Relaxed point defects in MgAl3Zr12 (Im-3m)

Each is one defect in a periodic cell, named by the atoms that it adds and removes. Nearby atoms may have rearranged, and its site needn't be the most stable one. Unless it was free, the lattice is the bulk crystal's, which may come from another functional.

One Mg vacancy (Al12Mg3Zr48), relaxed in r2SCAN:
63
Lattice="-8.7984 -8.7984 0 -8.7984 0 8.7984 17.5968 17.5968 -17.5968" pbc="T T T"
Zr 6.629 6.629 -13.203
Al 8.798 8.798 -13.221
Zr 6.629 10.968 -13.203
Zr 10.968 10.968 -13.203
Mg 13.198 13.198 -13.198
Zr 4.394 6.629 -10.968
Zr 6.574 8.798 -11.023
Zr 4.394 10.968 -10.968
Zr 8.798 11.023 -11.023
Zr 6.629 13.203 -10.968
Zr 10.968 13.203 -10.968
Zr 2.225 2.225 -8.798
Al 4.399 4.399 -8.798
Zr 2.224 6.575 -8.798
Zr 6.574 6.574 -8.798
Al 4.376 8.798 -8.798
Mg 8.798 8.798 -8.798
Zr 6.574 11.023 -8.798
Al 8.798 13.221 -8.798
Zr 0 2.225 -6.574
Zr 2.169 4.404 -6.629
Zr 0 6.575 -6.575
Zr 4.394 6.629 -6.629
Zr 2.224 8.798 -6.575
Zr 6.574 8.798 -6.574
Zr 4.394 10.968 -6.629
Zr 6.629 13.203 -6.629
Zr -2.169 -2.169 -4.394
Al 0 0 -4.376
Zr -2.169 2.169 -4.394
Zr 2.169 2.169 -4.394
Al 0 4.399 -4.399
Mg 4.399 4.399 -4.399
Zr 2.169 6.629 -4.404
Al 4.399 8.798 -4.399
Zr -4.394 -2.169 -2.169
Zr -2.224 0 -2.224
Zr -4.394 2.169 -2.169
Zr 0 2.224 -2.224
Zr -2.169 4.394 -2.169
Zr 2.169 4.394 -2.169
Zr 0 6.574 -2.225
Zr 2.225 8.798 -2.225
Zr -6.575 -6.575 0
Al -4.399 -4.399 0
Zr -6.574 -2.225 0
Zr -2.224 -2.224 0
Al -4.376 0 0
Zr -2.224 2.224 0
Al 0 4.376 0
Zr -8.798 -6.575 2.224
Zr -6.629 -4.404 2.169
Zr -8.798 -2.225 2.225
Zr -4.394 -2.169 2.169
Zr -6.574 0 2.225
Zr -2.224 0 2.224
Zr -4.394 2.169 2.169
Zr -2.169 4.394 2.169
Al -8.798 -4.399 4.399
Zr -6.629 -2.169 4.404
Al -4.399 0 4.399
Zr -8.798 -2.224 6.575
Zr -6.575 0 6.575

One Zr vacancy (Al12Mg4Zr47), relaxed in r2SCAN:
63
Lattice="-8.7984 -8.7984 0 -8.7984 0 8.7984 17.5968 17.5968 -17.5968" pbc="T T T"
Zr 15.38 15.382 -17.577
Zr 6.632 6.637 -13.207
Al 4.417 8.801 -13.199
Zr 6.698 10.96 -13.235
Zr 10.899 10.96 -13.235
Mg 13.166 13.191 -13.205
Zr 4.393 6.625 -10.972
Zr 6.576 8.803 -11.035
Zr 4.409 10.974 -10.974
Zr 8.798 11.024 -10.998
Zr 6.64 13.192 -10.975
Zr 10.957 13.192 -10.975
Zr 2.217 6.583 -8.779
Al 4.39 8.799 -8.798
Zr 2.232 11.027 -8.787
Zr 6.562 11.027 -8.794
Al 8.798 13.203 -8.798
Zr 0 2.233 -6.566
Zr 2.173 4.397 -6.627
Zr 0 6.523 -6.565
Zr 4.409 6.623 -6.623
Zr 2.232 8.81 -6.57
Zr 6.562 8.803 -6.57
Zr 4.39 10.97 -6.626
Zr 6.625 13.195 -6.627
Al 0 0 -4.394
Zr -2.173 2.172 -4.402
Al 0 4.401 -4.397
Zr 2.166 6.637 -4.409
Al 0 8.766 -4.375
Al 4.382 8.801 -4.4
Zr 0 2.234 -2.275
Zr -6.632 -4.409 -2.161
Zr -4.393 -2.173 -2.173
Zr -2.217 0.019 -2.215
Zr -4.409 2.175 -2.175
Zr -2.166 4.39 -2.161
Zr 0 6.558 -2.24
Zr 2.223 8.803 -2.236
Mg -8.798 -8.778 0.021
Al -4.417 -4.4 0.003
Zr -6.576 -2.236 0.005
Al -4.39 0.001 0.001
Zr -6.562 2.229 0.004
Zr -2.232 2.229 0.011
Al -4.382 4.398 0.003
Al 0 4.423 -0.032
Zr -2.223 6.562 0.005
Mg 0 8.795 -0.004
Zr -10.899 -4.436 2.162
Zr -6.698 -4.436 2.162
Zr -8.798 -2.2 2.225
Zr -4.409 -2.175 2.175
Zr -6.562 0.004 2.229
Zr -2.232 0.011 2.229
Zr -4.39 2.172 2.172
Mg -13.166 -4.406 4.392
Al -8.798 -4.377 4.422
Zr -10.957 -2.177 4.394
Zr -6.64 -2.177 4.394
Zr -6.625 2.172 4.397
Zr -15.38 -8.779 6.583
Zr -8.798 -2.213 6.586

One Al vacancy (Al11Mg4Zr48), relaxed in r2SCAN:
63
Lattice="-8.7984 -8.7984 0 -8.7984 0 8.7984 17.5968 17.5968 -17.5968" pbc="T T T"
Zr 6.572 8.798 -15.367
Al 8.798 8.826 -13.198
Zr 6.597 10.943 -13.198
Zr 4.398 6.626 -10.971
Zr 6.572 8.798 -11.028
Zr 4.4 10.971 -10.971
Zr 8.798 11.012 -11.012
Zr 2.202 4.399 -10.943
Zr 6.597 13.198 -10.943
Zr 2.226 2.23 -8.798
Al 4.399 4.399 -8.798
Zr 2.226 6.568 -8.798
Al 4.399 8.798 -8.798
Mg 8.798 8.798 -8.798
Zr 6.572 11.028 -8.798
Al 8.798 13.198 -8.826
Zr 6.572 15.367 -8.798
Zr -2.226 0 -6.568
Zr 0 2.231 -6.567
Zr -2.157 4.399 -6.623
Zr 2.157 4.399 -6.623
Zr 0 6.567 -6.567
Zr 4.4 6.626 -6.626
Zr 2.226 8.798 -6.568
Zr 4.398 10.971 -6.626
Zr -2.202 -2.145 -4.399
Zr -2.157 2.175 -4.399
Zr 2.157 2.175 -4.399
Mg -4.396 4.399 -4.399
Al 0 4.399 -4.399
Mg 4.396 4.399 -4.399
Zr -2.157 6.623 -4.399
Zr 2.157 6.623 -4.399
Al 4.399 8.798 -4.399
Zr 2.202 10.943 -4.399
Zr -4.398 -2.172 -2.172
Zr -2.226 0 -2.23
Zr -4.4 2.172 -2.172
Zr 0 2.231 -2.231
Zr -2.157 4.399 -2.175
Zr 2.157 4.399 -2.175
Zr 0 6.567 -2.231
Zr 2.226 8.798 -2.23
Zr -6.572 -6.568 0
Al -8.798 -4.399 0.027
Al -4.399 -4.399 0
Zr -6.572 -2.23 0
Al -4.399 0 0
Mg 0 0 0
Zr -2.226 2.23 0
Zr -2.226 6.568 0
Zr -6.597 -4.399 2.145
Zr -2.202 4.399 2.145
Zr -8.798 -6.584 2.214
Zr -8.798 -2.214 2.214
Zr -4.4 -2.172 2.172
Zr -6.572 0 2.23
Zr -4.398 2.172 2.172
Zr -6.597 -2.145 4.399
Al -8.798 -0.027 4.399
Al -4.399 0 4.399
Zr -8.798 -2.214 6.584
Zr -6.572 0 6.568
